Relaxed structures: R-3c GaF3(01-12) on R-3c LaAlO3(0001)

2 cells of GaF3(01-12) on 2 of LaAlO3(0001), with [01-1-1] along [2-1-10]; the film is strained by +2.8% and −4.1% in the plane and +0.2% along its normal. The learned potential PET-MAD placed the film on the substrate, for up to three pairs of terminations. DFT then relaxed up to 6 Å on each side of the interface, with the rest of the substrate held and the rest of the film rigid, and the same atoms of each slab alone.

The interface (18 Al, 72 F, 24 Ga, 18 La and 54 O atoms), relaxed in r2SCAN+rVV10:
186
Lattice="-2.6748 4.6329 0 -8.0244 -4.6329 0 0 0 56" pbc="T T F"
O -5.95 2.6 7.437
La -5.327 -2.929 7.698
O -6.594 -0.942 7.861
O -9.304 -0.268 8
Al -8.057 -1.295 8.878
Al -5.385 3.041 8.975
O -6.782 -2.535 9.836
O -2.523 -0.035 9.773
O -4.114 2.171 9.831
O -9.333 -2.216 9.861
O -4.148 -2.184 9.898
La -10.658 -0.005 9.855
La -5.385 -0.006 9.941
O -7.773 -0.012 10.11
Al -2.652 1.532 10.829
Al -5.378 -3.07 11.021
O -5.556 -1.486 12.023
O -3.944 0.643 12.013
O -2.798 3.088 12.014
La -8.071 -1.582 12.07
La -2.634 -1.514 12.112
O -9.307 0.681 12.098
O -1.303 0.866 12.053
O -6.605 1.007 12.126
Al -5.362 0.017 13.144
Al 0 0.002 13.135
O -7.874 -3.089 14.233
La -5.35 -3.089 14.233
O -9.437 -0.902 14.233
O -4.087 -0.902 14.233
O -6.762 -0.642 14.233
O -1.413 -0.642 14.233
O -5.199 1.544 14.233
La -2.675 1.544 14.233
Al -8.024 -1.544 15.322
Al -2.675 -1.544 15.322
O -6.612 -2.186 16.411
O -8.175 0 16.411
La -5.35 0 16.411
O -2.825 0 16.411
La 0 0 16.411
O -6.612 2.186 16.411
O -1.262 2.186 16.411
O -3.937 2.447 16.411
Al -5.35 -3.089 17.499
Al -2.675 1.544 17.499
O -6.762 -3.73 18.588
La -8.024 -1.544 18.588
O -5.199 -1.544 18.588
La -2.675 -1.544 18.588
O -6.762 0.642 18.588
O -1.413 0.642 18.588
O -4.087 0.902 18.588
O -2.524 3.089 18.588
Al -5.35 0 19.677
Al 0 0 19.677
O -8.175 -3.089 20.766
La -5.35 -3.089 20.766
O -6.612 -0.902 20.766
O -9.287 -0.642 20.766
O -3.937 -0.642 20.766
O -5.5 1.544 20.766
La -2.675 1.544 20.766
O -3.937 3.73 20.766
Al -8.018 -1.528 21.847
Al -5.348 3.088 21.875
La -8.016 -4.6 22.938
O -6.741 -2.413 22.927
O -9.442 -2.147 22.935
O -7.829 0.033 22.912
La -5.363 -0.022 22.928
O -2.534 0.006 22.939
O -4.058 -2.177 23.018
O -4.107 2.169 22.994
Al -2.654 1.544 23.995
Al -5.35 -3.079 24.11
O -9.322 0.559 24.947
O -1.244 0.95 25.049
La -7.992 -1.485 25.074
O -5.539 -1.473 25.108
O -2.897 3.099 25.129
O -3.863 0.569 25.221
O -6.587 0.873 25.185
La -5.377 3.043 25.183
Al -7.928 -4.557 26.172
Al -5.321 0.016 26.178
F -7.806 -2.992 26.971
La -2.583 1.72 27.094
O -9.374 -0.884 27.23
O -1.341 -0.333 27.314
O -5.076 1.322 27.416
F -4.74 -1.235 27.474
F -7.016 -1.546 28.545
F -7.903 0.915 28.585
Ga -8.69 -0.816 28.97
F -3.193 0.242 28.988
Ga -5.342 -1.987 29.219
Ga -1.275 -0.065 29.19
F -1.223 1.903 29.249
F -3.616 2.712 29.177
Ga -4.878 1.289 29.264
F -10.178 0.107 29.669
F -6.239 2.476 29.767
F -5.557 -0.269 29.942
F -8.155 -0.875 30.837
F -5.888 -2.637 30.92
F -1.822 -0.29 30.964
F -4.149 1.448 31.04
F -8.493 -3.136 32.213
F -6.412 1.13 32.248
F -2.375 3.481 32.224
F -4.46 -0.852 32.263
Ga -5.256 -2.477 32.718
Ga -8.589 -1.308 32.676
Ga -1.236 -0.15 32.742
Ga -4.595 0.988 32.753
F -6.792 -1.48 33.217
F -8.687 0.514 33.212
F -2.78 0.836 33.217
F -4.675 2.831 33.212
F -4.595 -2.301 34.485
F -9.054 -1.814 34.483
F -0.583 0.016 34.485
F -5.042 0.502 34.483
F -7.647 0.003 35.747
F -3.635 2.319 35.747
F -6.87 -2.645 35.77
F -2.857 -0.328 35.77
Ga -5.064 -2.801 36.252
Ga -8.407 -1.638 36.254
Ga -1.052 -0.485 36.252
Ga -4.394 0.678 36.254
F -5.158 -0.966 36.749
F -1.146 1.35 36.749
F -9.949 -0.645 36.755
F -5.937 1.672 36.755
F -7.752 -1.465 38.022
F -3.74 0.851 38.022
F -8.2 1.338 38.02
F -4.187 3.655 38.02
F -8.13 -3.794 39.285
F -4.117 -1.478 39.285
F -6.015 0.508 39.308
F -2.002 2.824 39.308
Ga -8.221 -1.966 39.789
Ga -4.209 0.351 39.789
Ga -7.552 1.514 39.792
Ga -3.54 3.83 39.792
F -6.42 -2.125 40.292
F -8.315 -0.131 40.287
F -2.407 0.191 40.292
F -4.303 2.186 40.287
F -8.682 -2.459 41.558
F -4.67 -0.143 41.558
F -6.897 1.687 41.56
F -2.885 4.003 41.56
F -6.497 -3.29 42.845
F -2.485 -0.973 42.845
F -7.275 -0.642 42.822
F -3.263 1.674 42.822
Ga -7.358 1.19 43.286
Ga -3.345 3.506 43.286
Ga -8.019 -2.288 43.364
Ga -4.007 0.029 43.364
F -4.779 -1.624 43.829
F -9.575 -1.301 43.813
F -0.766 0.693 43.829
F -5.563 1.016 43.813
F -7.926 0.668 45
F -3.914 2.984 45
F -7.393 -2.128 45.167
F -3.381 0.188 45.167
F -7.718 -4.44 46.405
F -3.706 -2.123 46.405
F -5.629 0.032 46.353
F -1.617 2.348 46.353
Ga -7.229 0.897 46.685
Ga -3.216 3.214 46.685
Ga -7.842 -2.569 47.015
Ga -3.83 -0.252 47.015
F -5.965 -2.778 47.38
F -7.805 -0.666 47.45
F -1.953 -0.461 47.38
F -3.793 1.65 47.45
F -8.394 -3.013 48.608
F -4.382 -0.696 48.608

The strained slab of R-3c GaF3(01-12) alone (72 F and 24 Ga atoms), relaxed in r2SCAN+rVV10:
96
Lattice="-2.6748 4.6329 0 -8.0244 -4.6329 0 0 0 34.56" pbc="T T F"
F -4.881 -1.749 6.694
F -0.87 0.569 6.695
F -7.315 -1.982 7.919
F -3.302 0.336 7.92
F -8.151 0.541 7.852
F -4.138 2.856 7.853
Ga -5.438 -2.19 8.287
Ga -1.425 0.126 8.287
Ga -8.726 -1.024 8.616
Ga -4.713 1.293 8.616
F -5.561 -0.319 8.896
F -1.551 1.997 8.895
F -10.325 -0.16 8.952
F -6.313 2.158 8.951
F -5.89 -2.63 10.135
F -1.878 -0.313 10.135
F -8.024 -0.797 10.301
F -4.01 1.518 10.3
F -8.507 -3.136 11.47
F -4.495 -0.819 11.469
F -6.384 1.172 11.489
F -2.371 3.49 11.488
Ga -5.264 -2.47 11.938
Ga -1.252 -0.154 11.938
Ga -8.6 -1.317 12.013
Ga -4.587 1 12.013
F -6.79 -1.478 12.475
F -8.685 0.516 12.469
F -2.778 0.838 12.475
F -4.673 2.833 12.469
F -4.593 -2.299 13.742
F -9.052 -1.812 13.741
F -0.581 0.018 13.742
F -5.04 0.504 13.741
F -6.867 -2.643 15.028
F -2.855 -0.326 15.028
F -7.645 0.005 15.005
F -3.633 2.321 15.005
Ga -5.062 -2.799 15.509
Ga -8.405 -1.636 15.512
Ga -1.05 -0.483 15.509
Ga -4.392 0.68 15.512
F -5.156 -0.964 16.007
F -9.947 -0.643 16.012
F -1.143 1.352 16.007
F -5.935 1.674 16.012
F -7.75 -1.463 17.28
F -3.738 0.853 17.28
F -8.197 1.34 17.278
F -4.185 3.657 17.278
F -8.127 -3.792 18.542
F -4.115 -1.476 18.542
F -6.013 0.51 18.565
F -2 2.826 18.565
Ga -8.219 -1.964 19.047
Ga -4.207 0.353 19.047
Ga -7.55 1.516 19.049
Ga -3.537 3.832 19.049
F -6.417 -2.123 19.549
F -8.313 -0.129 19.544
F -2.405 0.193 19.549
F -4.301 2.188 19.544
F -8.68 -2.457 20.815
F -4.668 -0.141 20.815
F -6.895 1.689 20.817
F -2.883 4.005 20.817
F -6.495 -3.288 22.102
F -2.483 -0.971 22.102
F -7.273 -0.64 22.079
F -3.26 1.676 22.079
Ga -7.356 1.192 22.543
Ga -3.343 3.508 22.543
Ga -8.017 -2.286 22.622
Ga -4.005 0.031 22.622
F -4.777 -1.622 23.087
F -9.573 -1.299 23.07
F -0.764 0.695 23.087
F -5.561 1.018 23.07
F -7.924 0.67 24.257
F -3.912 2.986 24.257
F -7.391 -2.126 24.424
F -3.379 0.19 24.424
F -5.627 0.034 25.611
F -1.615 2.35 25.611
F -7.716 -4.438 25.662
F -3.704 -2.121 25.662
Ga -7.226 0.899 25.943
Ga -3.214 3.216 25.943
Ga -7.84 -2.567 26.272
Ga -3.828 -0.25 26.272
F -5.963 -2.776 26.638
F -1.95 -0.459 26.638
F -7.803 -0.664 26.707
F -3.791 1.652 26.707
F -8.392 -3.011 27.866
F -4.38 -0.694 27.866
